Relaxed point defects in Cs4GeO4 (C2/c)

Each is one defect in a periodic cell, named by the atoms that it adds and removes. Nearby atoms may have rearranged, and its site needn't be the most stable one. Unless it was free, the lattice is the bulk crystal's, which may come from another functional.

One O vacancy (Cs24Ge6O23, charge +2), relaxed in r2SCAN:
53
Lattice="-0.8171 -6.486 -9.4271 0.8171 -6.486 9.4271 -10.7823 -6.486 -0.0181" pbc="T T T"
O -7.974 -10.141 -8.282
Cs -3.288 -8.358 -8.008
O -10.061 -12.206 -7.767
Ge -8.732 -11.225 -7.055
O -7.467 -12.259 -6.314
Cs -6.871 -8.285 -6.024
O -9.467 -10.106 -5.838
Cs -4.803 -11.439 -5.184
Cs -1.074 -5.084 -5.239
Cs -3.221 -7.98 -4.235
O -9.271 -15.766 -3.553
O -5.719 -9.268 -3.556
Cs -8.278 -11.182 -3.415
O -7.727 -7.13 -3.211
O -0.5 -7.143 -3.179
Ge -10.069 -14.665 -2.368
Ge -6.522 -8.172 -2.375
O -8.837 -13.666 -1.52
O -5.287 -7.173 -1.538
Cs -4.806 -11.032 -1.255
O -7.321 -9.275 -1.193
O -0.106 -9.284 -1.186
Cs -0.97 -4.776 -1.222
Cs -2.574 -7.971 -0.512
Cs -6.233 -14.481 -0.427
Cs -9.667 -7.952 -0.357
Cs -1.066 -11.492 0.395
Cs -4.705 -5.027 0.444
Cs -8.226 -11.5 0.462
O -3.458 -10.126 1.164
O 0.092 -3.711 1.186
Cs -9.738 -14.784 1.285
Cs -6.113 -8.314 1.297
O -5.452 -12.279 1.504
O -1.946 -5.814 1.53
Ge -4.243 -11.25 2.343
Ge -0.711 -4.809 2.37
O -10.298 -12.323 3.206
O -2.995 -12.247 3.172
Cs -2.454 -8.268 3.286
Cs -9.626 -8.359 3.411
O -5.039 -10.147 3.526
O -1.511 -3.676 3.525
Cs -7.532 -11.463 4.201
Cs -6.042 -7.958 5.121
Cs -9.519 -14.439 5.188
Cs -4.128 -11.341 5.975
Cs -0.261 -4.606 5.971
O -3.221 -7.156 6.136
Ge -2.193 -7.969 7.247
O -0.648 -7.334 7.667
O -2.737 -9.413 8.018
Cs -7.548 -11.147 8.122

One O vacancy (Cs24Ge6O23, charge +1, atomic moments summing to 0.6 μB), loosely relaxed in r2SCAN:
53
Lattice="-0.8171 -6.486 -9.4271 0.8171 -6.486 9.4271 -10.7823 -6.486 -0.0181" pbc="T T T"
O -7.961 -10.136 -8.276
Cs -3.308 -8.342 -8.144
O -10.054 -12.19 -7.78
Ge -8.722 -11.222 -7.056
O -7.476 -12.27 -6.304
Cs -6.869 -8.285 -6.042
O -9.456 -10.106 -5.835
Cs -4.784 -11.466 -5.171
Cs -1.098 -5.051 -5.22
Cs -3.225 -7.971 -4.285
O -9.29 -15.778 -3.566
O -5.712 -9.273 -3.566
Cs -8.278 -11.182 -3.419
O -7.718 -7.132 -3.204
O -0.504 -7.138 -3.187
Ge -10.079 -14.67 -2.38
Ge -6.512 -8.182 -2.378
O -8.835 -13.684 -1.54
O -5.276 -7.187 -1.538
Cs -4.724 -11.094 -1.283
O -7.319 -9.286 -1.203
O -0.117 -9.287 -1.196
Cs -1.028 -4.721 -1.239
Cs -6.126 -14.457 -0.472
Cs -2.563 -7.962 -0.507
Cs -9.694 -7.937 -0.379
Cs -8.212 -11.524 0.434
Cs -1.079 -11.494 0.399
Cs -4.698 -5.022 0.455
O -10.668 -10.207 1.163
O -3.472 -10.111 1.174
Cs -9.714 -14.792 1.267
Cs -6.103 -8.322 1.284
O -5.48 -12.252 1.528
O -1.94 -5.808 1.532
Ge -4.253 -11.235 2.354
Ge -0.701 -4.806 2.369
O -10.285 -12.324 3.201
O -3.004 -12.239 3.17
Cs -2.461 -8.261 3.337
Cs -9.644 -8.349 3.41
O -5.046 -10.138 3.544
O -1.494 -3.676 3.527
Cs -7.535 -11.465 4.21
Cs -6.026 -7.961 5.136
Cs -9.553 -14.444 5.2
Cs -4.065 -11.294 6.003
Cs -0.312 -4.66 5.997
O -3.308 -7.102 6.292
Ge -2.079 -8.171 7.024
O -0.739 -7.291 7.819
Cs -7.535 -11.121 8.134
O -2.813 -9.382 8.125

One Cs vacancy (Cs23Ge6O24, charge -1), loosely relaxed in r2SCAN:
53
Lattice="-0.8171 -6.486 -9.4271 0.8171 -6.486 9.4271 -10.7823 -6.486 -0.0181" pbc="T T T"
O -7.763 -10.153 -8.267
O -9.652 -12.389 -8.101
Cs -3.323 -8.378 -8.119
Ge -8.589 -11.305 -7.145
O -7.388 -12.307 -6.255
Cs -6.825 -8.218 -6.051
O -9.492 -10.26 -6
Cs -10.647 -14.329 -5.86
Cs -4.708 -11.511 -5.199
Cs -3.239 -7.9 -4.291
O -9.378 -15.782 -3.593
O -5.716 -9.31 -3.616
Cs -8.344 -11.172 -3.536
O -7.766 -7.217 -3.249
O -0.708 -7.364 -2.898
Ge -6.519 -8.216 -2.427
Ge -10.107 -14.791 -2.278
O -8.847 -13.733 -1.562
O -5.283 -7.203 -1.606
Cs -1.078 -4.674 -1.468
Cs -4.664 -11.096 -1.306
O -7.323 -9.318 -1.25
O -10.744 -15.964 -1.061
Cs -9.793 -7.935 -0.527
Cs -6.126 -14.388 -0.447
Cs -2.472 -8.003 -0.437
Cs -8.343 -11.495 0.344
Cs -4.592 -5.07 0.367
Cs -0.96 -11.53 0.819
O -3.513 -10.161 1.189
O 0.061 -3.627 1.152
Cs -9.575 -14.828 1.287
Cs -6.198 -8.305 1.268
O -5.733 -12.086 1.51
O -1.959 -5.742 1.565
Ge -4.383 -11.239 2.34
Ge -0.68 -4.749 2.353
O -3.277 -12.427 3.095
O -10.236 -12.311 3.088
Cs -2.398 -8.368 3.424
O -5.064 -10.12 3.583
O -1.421 -3.667 3.592
Cs -7.612 -11.447 4.198
Cs -9.625 -14.579 5.029
Cs -6.045 -7.985 5.185
Cs -3.688 -11.107 5.899
O -1.274 -9.141 5.949
Cs -0.268 -4.727 6.063
O -3.4 -7.138 6.331
Ge -2.123 -8.113 7.143
O -0.976 -7.059 8.036
Cs -7.308 -11.198 8.072
O -2.898 -9.29 8.275

One Ge vacancy (Cs24Ge5O24, charge -4), relaxed in r2SCAN:
53
Lattice="-0.8171 -6.486 -9.4271 0.8171 -6.486 9.4271 -10.7823 -6.486 -0.0181" pbc="T T T"
O -8.024 -10.073 -8.167
O -10.095 -12.091 -7.878
Cs -3.133 -8.555 -7.947
Ge -8.759 -11.258 -7.024
O -7.542 -12.382 -6.375
Cs -7.063 -8.254 -5.986
O -9.44 -10.258 -5.701
Cs -4.511 -11.5 -5.494
O -2.454 -9.657 -5.416
Cs -1.091 -5.072 -5.041
Cs -3.421 -7.672 -4.124
O -9.301 -15.672 -3.649
O -5.778 -9.349 -3.596
Cs -8.347 -11.252 -3.189
O -7.734 -7.195 -3.112
O -0.409 -6.959 -2.983
Ge -10.033 -14.647 -2.365
Ge -6.494 -8.249 -2.37
O -5.246 -7.208 -1.621
O -8.691 -13.804 -1.507
Cs -4.643 -11.24 -1.549
O -10.8 -15.835 -1.255
O -7.215 -9.352 -1.149
Cs -1.263 -4.752 -0.816
Cs -2.603 -8.112 -0.642
Cs -9.563 -7.668 -0.612
Cs -6.116 -14.355 -0.315
Cs -4.867 -4.997 0.245
Cs -1.116 -11.562 0.323
O -10.526 -9.655 0.682
Cs -8.48 -11.512 0.756
O -3.541 -10.253 0.968
Cs -5.932 -8.262 1.243
Cs -9.789 -14.905 1.456
O -3.002 -6.418 1.451
O -5.448 -12.371 1.627
Ge -4.227 -11.257 2.285
O -2.898 -12.099 3.141
O -9.153 -12.923 3.246
Cs -9.858 -8.547 3.217
Cs -2.382 -8.411 3.235
O -4.962 -10.072 3.429
Cs -7.305 -11.477 4.442
Cs -6.052 -7.868 5.007
Cs -9.561 -14.606 5.343
Cs -0.125 -4.759 5.528
O -1.377 -9.344 5.939
Cs -3.88 -10.888 5.973
O -3.479 -7.308 6.202
Ge -2.139 -8.16 7.056
O -0.973 -6.967 7.695
Cs -7.477 -10.889 8.143
O -2.872 -9.187 8.338

One Ge vacancy (Cs24Ge5O24, charge -3, atomic moments summing to 0.9 μB), relaxed in r2SCAN:
53
Lattice="-0.8171 -6.486 -9.4271 0.8171 -6.486 9.4271 -10.7823 -6.486 -0.0181" pbc="T T T"
O -8.011 -10.095 -8.184
Cs -3.228 -8.362 -8.005
O -10.085 -12.114 -7.894
Ge -8.752 -11.276 -7.039
O -7.537 -12.397 -6.378
Cs -7.08 -8.275 -5.988
O -9.44 -10.271 -5.723
O -2.411 -9.619 -5.552
Cs -4.542 -11.518 -5.498
Cs -1.107 -5.048 -5.049
Cs -3.424 -7.714 -4.141
O -9.325 -15.672 -3.653
O -5.773 -9.358 -3.596
Cs -8.336 -11.252 -3.228
O -7.747 -7.206 -3.099
O -0.448 -6.972 -2.985
Ge -10.057 -14.645 -2.368
Ge -6.497 -8.258 -2.37
O -5.238 -7.22 -1.633
O -8.716 -13.799 -1.513
Cs -4.652 -11.241 -1.511
O -10.826 -15.84 -1.266
O -7.225 -9.36 -1.149
Cs -1.292 -4.753 -0.795
Cs -2.612 -8.124 -0.615
Cs -9.564 -7.713 -0.588
Cs -6.125 -14.376 -0.332
Cs -4.861 -5.008 0.247
Cs -1.101 -11.535 0.332
Cs -8.439 -11.525 0.75
O -10.566 -9.621 0.827
O -3.542 -10.263 0.991
Cs -5.918 -8.284 1.249
Cs -9.772 -14.916 1.43
O -2.969 -6.396 1.476
O -5.453 -12.384 1.63
Ge -4.234 -11.273 2.3
O -9.188 -12.898 3.211
O -2.909 -12.122 3.156
Cs -9.758 -8.355 3.275
Cs -2.397 -8.423 3.259
O -4.975 -10.094 3.448
Cs -7.315 -11.486 4.435
Cs -6.041 -7.891 5.023
Cs -9.556 -14.616 5.312
Cs -0.095 -4.758 5.514
Cs -3.856 -10.907 5.984
O -1.349 -9.349 5.951
O -3.451 -7.304 6.208
Ge -2.114 -8.159 7.06
O -0.934 -6.979 7.699
Cs -7.5 -10.909 8.132
O -2.846 -9.189 8.342

One interstitial O atom (Cs24Ge6O25, charge -2), relaxed in r2SCAN:
55
Lattice="-0.8171 -6.486 -9.4271 0.8171 -6.486 9.4271 -10.7823 -6.486 -0.0181" pbc="T T T"
Cs -3.371 -8.312 -8.155
O -10 -11.947 -7.843
Ge -8.696 -10.993 -7.086
O -7.393 -11.955 -6.336
Cs -10.813 -14.787 -6.001
Cs -6.847 -8.162 -6.038
O -9.421 -9.911 -5.835
Cs -1.064 -4.934 -5.177
Cs -4.817 -11.59 -5.127
Cs -3.295 -7.915 -4.261
O -5.706 -9.313 -3.64
O -9.442 -15.799 -3.521
Cs -8.24 -11.113 -3.404
Cs -1.199 -11.128 -3.435
O -7.661 -7.135 -3.151
O -0.691 -7.188 -3.023
Ge -6.415 -8.186 -2.419
Ge -10.168 -14.675 -2.326
O -5.105 -7.196 -1.698
O -8.915 -13.633 -1.592
Cs -4.601 -11.115 -1.287
Cs -1.081 -4.643 -1.338
O -7.147 -9.313 -1.228
O -0.098 -9.315 -1.089
Cs -6.187 -14.334 -0.644
Cs -2.504 -7.911 -0.457
Cs -9.379 -8.005 -0.038
Cs -0.983 -11.59 0.403
Cs -4.737 -4.942 0.454
Cs -8.174 -11.324 0.593
O -7.152 -16.389 1.097
O -3.317 -10.207 1.15
O -0.149 -3.792 1.133
Cs -9.73 -14.657 1.295
Cs -5.767 -8.297 1.256
O -5.274 -12.367 1.459
O -2.155 -5.852 1.596
Ge -4.093 -11.33 2.33
O -7.88 -9.252 2.343
Ge -0.885 -4.844 2.376
O -2.828 -12.346 3.107
O -10.488 -12.374 3.223
Cs -2.427 -8.306 3.431
O -4.83 -10.281 3.575
O -1.66 -3.725 3.561
Cs -7.593 -11.324 4.095
Cs -6.385 -8.011 4.721
Cs -9.568 -14.339 5.329
O -1.276 -9.298 5.887
Cs -3.896 -11.136 6.043
O -3.313 -7.176 6.26
Ge -2.076 -8.195 7.066
O -0.831 -7.191 7.876
Cs -7.52 -11.103 8.089
O -2.885 -9.3 8.238

One interstitial O atom (Cs24Ge6O25, charge -1, atomic moments summing to 0.8 μB), loosely relaxed in r2SCAN:
55
Lattice="-0.8171 -6.486 -9.4271 0.8171 -6.486 9.4271 -10.7823 -6.486 -0.0181" pbc="T T T"
Cs -3.361 -8.299 -8.153
O -10.007 -12.008 -7.843
Ge -8.699 -11.054 -7.084
O -7.392 -12.015 -6.332
Cs -6.847 -8.216 -6.054
Cs -10.81 -14.783 -5.932
O -9.426 -9.961 -5.843
Cs -1.086 -4.933 -5.182
Cs -4.786 -11.545 -5.142
Cs -3.322 -7.912 -4.253
O -9.403 -15.783 -3.555
O -5.722 -9.304 -3.609
Cs -8.251 -11.106 -3.426
Cs -1.195 -11.149 -3.412
O -0.661 -7.2 -3.08
O -7.68 -7.13 -3.14
Ge -6.442 -8.183 -2.395
Ge -10.14 -14.671 -2.348
O -8.896 -13.626 -1.6
O -5.135 -7.207 -1.639
Cs -4.603 -11.138 -1.311
Cs -1.087 -4.635 -1.323
O -7.184 -9.298 -1.193
O -10.862 -15.793 -1.136
Cs -6.164 -14.372 -0.609
Cs -2.474 -7.909 -0.468
Cs -9.498 -7.983 -0.148
Cs -1.013 -11.546 0.42
Cs -8.208 -11.403 0.511
Cs -4.714 -4.933 0.457
O -7.152 -16.442 1.107
O -3.376 -10.177 1.15
Cs -5.772 -8.302 1.188
O -0.051 -3.76 1.16
Cs -9.73 -14.709 1.31
O -5.356 -12.327 1.458
O -2.087 -5.822 1.587
Ge -4.157 -11.305 2.322
O -7.88 -9.13 2.345
Ge -0.823 -4.821 2.381
O -2.898 -12.314 3.113
O -10.408 -12.335 3.221
Cs -2.435 -8.292 3.43
O -4.927 -10.247 3.548
O -1.601 -3.695 3.559
Cs -7.556 -11.404 4.176
Cs -6.264 -7.987 4.832
Cs -9.591 -14.375 5.294
O -1.286 -9.301 5.881
Cs -3.889 -11.129 6.025
O -3.318 -7.181 6.258
Ge -2.076 -8.194 7.065
O -0.826 -7.196 7.879
Cs -7.51 -11.097 8.112
O -2.874 -9.302 8.243

One interstitial Cs atom (Cs25Ge6O24, charge +1), relaxed in r2SCAN:
55
Lattice="-0.8171 -6.486 -9.4271 0.8171 -6.486 9.4271 -10.7823 -6.486 -0.0181" pbc="T T T"
Cs -3.412 -8.154 -8.118
O -9.817 -12.212 -7.885
Ge -8.651 -11.145 -7.049
O -7.318 -12.072 -6.281
Cs -6.706 -8.133 -5.97
O -9.495 -10.111 -5.842
Cs -4.554 -11.456 -5.24
Cs -1.061 -4.996 -4.973
Cs -3.033 -7.966 -4.208
O -9.701 -15.905 -3.848
Cs -7.767 -10.763 -3.734
O -5.431 -9.134 -3.373
O -7.796 -7.481 -3.01
O -0.382 -7.019 -2.8
Ge -10.208 -14.977 -2.42
Ge -6.368 -8.172 -2.165
O -8.678 -14.545 -1.585
O -5.334 -6.922 -1.408
O -0.35 -9.552 -1.298
Cs -4.467 -11.138 -1.234
Cs -1.728 -4.442 -1.203
Cs -9.394 -12.022 -1.072
O -6.983 -9.345 -0.928
Cs -9.629 -7.996 -0.539
Cs -6.172 -14.254 -0.4
Cs -2.537 -7.922 -0.407
Cs -1.002 -11.535 0.545
Cs -4.738 -4.767 0.536
O -10.602 -10.301 0.951
O -7.115 -16.431 1.246
Cs -9.726 -14.847 1.345
O -3.431 -10.098 1.318
Cs -5.792 -7.954 1.406
O -5.158 -12.469 1.539
Cs -7.544 -10.881 1.502
O -1.883 -5.84 1.605
Ge -0.587 -4.792 2.276
Ge -4.182 -11.27 2.448
O -10.088 -12.25 3.077
Cs -9.754 -8.264 3.214
O -2.934 -12.159 3.379
Cs -2.437 -8.299 3.439
O -1.34 -3.596 3.4
O -5.284 -10.303 3.511
Cs -7.576 -11.664 4.802
Cs -9.692 -14.515 5.18
Cs -6.173 -7.984 5.209
O -1.398 -9.235 5.913
Cs -0.445 -4.847 5.939
Cs -3.964 -11.127 6.01
O -3.319 -7.012 6.17
Ge -2.184 -8.076 7.051
O -0.912 -7.181 7.942
O -3.079 -9.125 8.214
Cs -7.436 -11.075 8.317

One interstitial Ge atom (Cs24Ge7O24, charge +4), relaxed in r2SCAN:
55
Lattice="-0.8171 -6.486 -9.4271 0.8171 -6.486 9.4271 -10.7823 -6.486 -0.0181" pbc="T T T"
O -7.903 -10.047 -8.259
Cs -3.219 -8.355 -8.248
O -9.992 -12.136 -7.879
Ge -8.715 -11.149 -7.093
O -7.427 -12.126 -6.31
Cs -6.867 -8.295 -6.044
Cs -10.23 -14.362 -5.867
O -9.537 -10.061 -5.919
Cs -4.614 -11.446 -5.228
Cs -1.086 -4.868 -5.201
Cs -3.092 -7.928 -4.34
Cs -8.014 -10.917 -3.794
O -9.677 -15.996 -3.628
O -5.34 -9.35 -3.533
O -7.887 -7.962 -3.213
O -0.426 -6.988 -2.986
Ge -10.251 -14.859 -2.371
Ge -6.356 -8.394 -2.379
O -5.433 -6.973 -1.774
O -8.735 -14.39 -1.533
Cs -1.276 -4.63 -1.459
Cs -4.619 -11.241 -1.364
O -0.477 -9.335 -1.194
O -6.896 -9.517 -1.099
Cs -8.63 -17.369 -0.952
Cs -8.704 -11.821 -0.685
Cs -9.53 -7.979 -0.641
Cs -2.747 -7.931 -0.455
Cs -6.136 -14.418 -0.42
Cs -4.778 -4.885 0.431
Cs -1.227 -11.455 0.495
Cs -6.342 -7.924 1.155
O -0.498 -5.663 1.188
Cs -9.748 -14.752 1.296
O -4.085 -10.111 1.416
O -6.592 -11.992 1.499
O -9.135 -10.058 1.582
Ge -5.098 -11.144 2.357
Ge -7.838 -11.013 2.372
Ge 0.203 -4.606 2.355
O -9.113 -11.983 3.208
O -6.508 -10.113 3.176
O -0.839 -3.598 3.29
O -4.368 -12.242 3.469
Cs -2.588 -8.323 3.506
Cs -9.649 -14.41 5.103
Cs -7.015 -11.864 5.434
Cs -6.236 -7.99 5.354
O -1.319 -9.238 5.846
Cs -3.677 -11.114 6.131
Cs -0.367 -4.735 6.053
O -3.317 -7.178 6.165
Ge -2.092 -8.138 7.059
O -0.873 -7.175 7.956
O -2.862 -9.252 8.261

One interstitial Ge atom (Cs24Ge7O24, charge +2), loosely relaxed in r2SCAN:
55
Lattice="-0.8171 -6.486 -9.4271 0.8171 -6.486 9.4271 -10.7823 -6.486 -0.0181" pbc="T T T"
Cs -3.379 -8.232 -8.243
O -7.781 -10.219 -8.133
O -9.938 -12.223 -7.877
Ge -8.757 -11.202 -6.992
O -7.679 -12.194 -5.96
O -9.589 -10.006 -5.932
Cs -7.009 -8.38 -5.902
Cs -11.096 -14.732 -5.759
Cs -4.834 -11.563 -5.449
Cs -1.179 -4.927 -5.24
Cs -3.464 -8.029 -4.258
O -9.259 -15.685 -3.761
O -5.999 -9.645 -3.473
Cs -8.602 -11.281 -3.421
O -0.447 -7.111 -2.989
O -7.355 -7.141 -2.722
Ge -9.922 -14.692 -2.417
Ge -6.29 -8.435 -2.236
O -8.606 -13.768 -1.614
Cs -4.688 -11.567 -1.629
O -4.612 -7.984 -1.589
Cs -1.056 -4.393 -1.291
O -10.605 -15.873 -1.239
O -6.656 -9.17 -0.581
Cs -1.937 -7.728 -0.542
Cs -9.645 -7.867 -0.441
Cs -6.131 -14.522 -0.212
Ge -4.999 -8.522 0.231
Cs -4.583 -5.032 0.249
Cs -1.092 -11.41 0.379
Cs -8.241 -11.475 0.466
O -3.986 -10.053 0.641
O -10.653 -9.995 1.218
Cs -9.586 -14.747 1.293
O -1.92 -5.619 1.443
O -5.591 -12.33 1.616
Ge -4.436 -11.105 2.158
Cs -7.271 -8.188 2.329
Ge -0.701 -4.671 2.345
O -2.908 -11.779 2.759
O -10.26 -12.185 3.148
Cs -2.408 -8.258 3.23
O -5.116 -9.966 3.344
O -1.591 -3.637 3.54
Cs -7.512 -11.444 4.285
Cs -9.635 -14.363 5.168
Cs -5.839 -7.906 5.514
Cs -3.763 -11.015 5.749
O -1.214 -9.324 5.772
O -3.031 -7.093 5.929
Cs -0.358 -4.686 5.998
Ge -1.992 -8.165 6.906
O -0.745 -7.245 7.817
O -2.947 -9.186 8.043
Cs -7.374 -11.057 8.176

One interstitial Ge atom (Cs24Ge7O24, charge +5, atomic moments summing to 0.9 μB), relaxed in r2SCAN:
55
Lattice="-0.8171 -6.486 -9.4271 0.8171 -6.486 9.4271 -10.7823 -6.486 -0.0181" pbc="T T T"
O -7.921 -10.058 -8.276
Cs -3.225 -8.351 -8.233
O -9.991 -12.156 -7.872
Ge -8.715 -11.158 -7.097
O -7.425 -12.139 -6.32
Cs -6.866 -8.306 -6.068
Cs -10.211 -14.353 -5.895
O -9.52 -10.069 -5.917
Cs -4.567 -11.426 -5.25
Cs -1.087 -4.859 -5.187
Cs -3.089 -7.92 -4.363
Cs -7.993 -10.93 -3.8
O -9.626 -15.949 -3.589
O -5.327 -9.343 -3.511
O -7.894 -7.987 -3.153
O -0.462 -6.972 -3.01
Ge -10.33 -14.824 -2.363
Ge -6.324 -8.376 -2.376
O -5.434 -6.965 -1.745
O -8.744 -14.413 -1.623
Cs -4.608 -11.271 -1.37
Cs -1.291 -4.609 -1.434
O -0.507 -9.321 -1.203
O -6.925 -9.504 -1.102
Cs -8.655 -17.398 -0.95
Cs -8.707 -11.845 -0.689
Cs -9.592 -7.974 -0.608
Cs -6.121 -14.441 -0.438
Cs -2.799 -7.935 -0.428
Cs -4.773 -4.878 0.428
Cs -1.265 -11.442 0.526
Cs -6.367 -7.911 1.173
O -0.478 -5.682 1.194
Cs -9.741 -14.769 1.327
O -4.098 -10.111 1.406
O -6.593 -11.991 1.482
O -9.132 -10.074 1.569
Ge -10.572 -11.103 2.343
Ge -5.1 -11.15 2.352
Ge -7.835 -11.022 2.368
O -9.104 -11.978 3.228
O -6.511 -10.124 3.18
O -0.817 -3.606 3.311
O -4.379 -12.252 3.467
Cs -2.568 -8.314 3.49
Cs -9.652 -14.429 5.114
Cs -6.153 -7.965 5.287
Cs -6.982 -11.901 5.423
O -1.318 -9.219 5.852
Cs -3.658 -11.096 6.122
Cs -0.372 -4.774 6.069
O -3.309 -7.15 6.162
Ge -2.09 -8.117 7.059
O -0.879 -7.142 7.956
O -2.86 -9.229 8.26

O in place of one Cs atom (Cs23Ge6O25, charge -1), loosely relaxed in r2SCAN:
54
Lattice="-0.8171 -6.486 -9.4271 0.8171 -6.486 9.4271 -10.7823 -6.486 -0.0181" pbc="T T T"
O -9.527 -12.448 -8.305
O -7.741 -10.115 -8.276
Cs -3.368 -8.422 -8.111
Ge -8.6 -11.328 -7.247
O -7.438 -12.32 -6.296
O -9.651 -10.367 -6.167
Cs -10.571 -14.344 -6.061
Cs -6.763 -8.122 -6.052
Cs -4.802 -11.422 -5.208
Cs -3.14 -7.919 -4.322
O -9.462 -15.76 -3.699
O -0.566 -6.328 -3.69
Cs -8.611 -11.32 -3.641
O -5.683 -9.229 -3.65
O -7.768 -7.162 -3.313
O -0.776 -7.401 -2.638
Ge -6.559 -8.199 -2.469
Ge -10.028 -14.893 -2.27
O -8.776 -13.834 -1.611
O -5.378 -7.195 -1.551
O -7.419 -9.318 -1.352
Cs -1.174 -4.587 -1.402
Cs -4.683 -11.035 -1.312
O -10.778 -16.002 -1.104
Cs -9.882 -7.915 -0.657
Cs -6.096 -14.325 -0.417
Cs -2.548 -7.999 -0.353
Cs -8.394 -11.473 0.242
Cs -4.615 -5.062 0.33
Cs -0.958 -11.524 0.936
Cs -9.548 -14.843 1.239
O -3.496 -10.122 1.235
Cs -6.281 -8.316 1.216
O 0.077 -3.605 1.184
O -5.833 -11.915 1.506
O -2.007 -5.677 1.542
Ge -4.415 -11.194 2.346
Ge -0.69 -4.75 2.349
O -3.385 -12.494 3.024
O -10.281 -12.387 3.03
Cs -2.352 -8.217 3.47
O -1.402 -3.704 3.628
O -5.016 -10.105 3.651
Cs -7.642 -11.396 4.101
Cs -9.514 -14.623 4.898
Cs -6.012 -7.974 5.18
Cs -3.478 -11.094 5.815
O -1.143 -8.875 6.029
Cs -0.281 -4.856 6.046
O -3.417 -7.039 6.309
Ge -2.163 -7.981 7.189
Cs -7.146 -11.248 7.968
O -2.949 -9.256 8.205
O -1.181 -6.899 8.228

O in place of one Cs atom (Cs23Ge6O25, charge -3), loosely relaxed in r2SCAN:
54
Lattice="-0.8171 -6.486 -9.4271 0.8171 -6.486 9.4271 -10.7823 -6.486 -0.0181" pbc="T T T"
O -7.746 -10.152 -8.189
Cs -3.375 -7.955 -8.213
O -9.637 -12.371 -7.936
Ge -8.413 -11.389 -7.057
Cs -10.509 -14.634 -6.182
O -2.442 -9.861 -5.981
Cs -6.888 -8.328 -5.951
O -9.001 -10.546 -5.602
Cs -1.078 -4.795 -5.266
Cs -4.737 -11.398 -5.158
Cs -3.075 -7.814 -4.165
O -5.545 -9.193 -3.588
O -11.057 -13.422 -3.208
O -7.368 -6.861 -3.219
Cs -8.376 -11.244 -2.988
Ge -9.978 -14.714 -2.602
Ge -6.31 -8.063 -2.409
O -8.494 -14.013 -1.889
O -4.983 -7.229 -1.525
O -10.839 -15.742 -1.419
Cs -4.804 -11.114 -1.253
O -7.241 -9.122 -1.311
Cs -1.161 -4.459 -1.308
Cs -9.683 -7.849 -0.614
Cs -6.157 -14.372 -0.337
Cs -2.349 -7.992 -0.266
Cs -4.58 -5.054 0.42
Cs -0.729 -11.084 0.696
Cs -9.699 -13.746 0.943
O -3.585 -10.23 1.11
O 0.051 -3.414 1.097
Cs -6.205 -8.462 1.254
O -1.902 -5.535 1.434
O -5.364 -12.482 1.612
O -0.34 -9.027 2.35
Ge -0.754 -4.469 2.308
Ge -4.249 -11.31 2.379
O -6.251 -5.998 2.872
O -10.358 -11.889 3.248
O -2.968 -12.199 3.267
Cs -2.621 -8.209 3.308
O -5.126 -10.232 3.523
Cs -7.59 -11.537 4.062
Cs -9.844 -14.538 4.551
Cs -5.987 -7.95 5.093
O -8.601 -9.361 5.546
O -1.426 -9.234 5.829
Cs -3.957 -11.151 5.994
Cs -0.38 -4.738 6.01
O -3.318 -6.983 6.329
Ge -2.122 -8.114 7.043
O -0.793 -7.217 7.837
Cs -7.422 -10.928 8.184
O -2.936 -9.21 8.228

O in place of one Cs atom (Cs23Ge6O25, charge -2, atomic moments summing to 0.8 μB), relaxed in r2SCAN:
54
Lattice="-0.8171 -6.486 -9.4271 0.8171 -6.486 9.4271 -10.7823 -6.486 -0.0181" pbc="T T T"
O -7.846 -10.126 -8.341
Cs -3.353 -8.041 -8.154
O -9.712 -12.376 -7.941
Ge -8.54 -11.275 -7.136
O -7.207 -12.262 -6.428
Cs -10.517 -14.737 -6.105
Cs -6.828 -8.336 -6.078
O -2.415 -9.943 -5.945
O -9.249 -10.27 -5.833
Cs -4.704 -11.445 -5.137
Cs -1.052 -4.894 -5.128
Cs -3.208 -7.814 -4.246
O -5.627 -9.249 -3.614
Cs -1.186 -11.096 -3.391
O -7.441 -6.926 -3.379
Cs -8.246 -11.094 -3.253
O -0.476 -7.171 -3.187
Ge -9.978 -14.704 -2.52
Ge -6.365 -8.048 -2.484
O -8.591 -13.741 -1.929
O -5.042 -7.162 -1.644
Cs -4.819 -11.081 -1.261
O -7.284 -9.051 -1.325
Cs -1.075 -4.589 -1.251
O -10.671 -15.709 -1.208
Cs -6.104 -14.353 -0.486
Cs -9.728 -7.971 -0.496
Cs -2.352 -7.978 -0.359
Cs -4.6 -5.019 0.423
Cs -0.805 -11.249 0.6
Cs -9.446 -13.844 1.002
O -3.536 -10.14 1.075
Cs -6.19 -8.344 1.208
O 0.091 -3.581 1.164
O -1.939 -5.656 1.522
O -5.361 -12.387 1.555
Ge -4.227 -11.232 2.326
Ge -0.756 -4.606 2.371
O -0.258 -9.107 2.501
O -2.937 -12.122 3.199
O -10.393 -12.05 3.331
Cs -2.551 -8.241 3.405
O -5.084 -10.134 3.469
Cs -7.557 -11.492 3.935
Cs -9.681 -14.453 4.905
Cs -6.053 -7.908 5.068
O -8.536 -9.388 5.683
O -1.287 -9.246 5.932
Cs -3.933 -11.068 5.966
O -3.346 -7.142 6.314
Ge -2.069 -8.132 7.102
O -0.83 -7.098 7.884
Cs -7.416 -11.095 8.065
O -2.833 -9.242 8.305
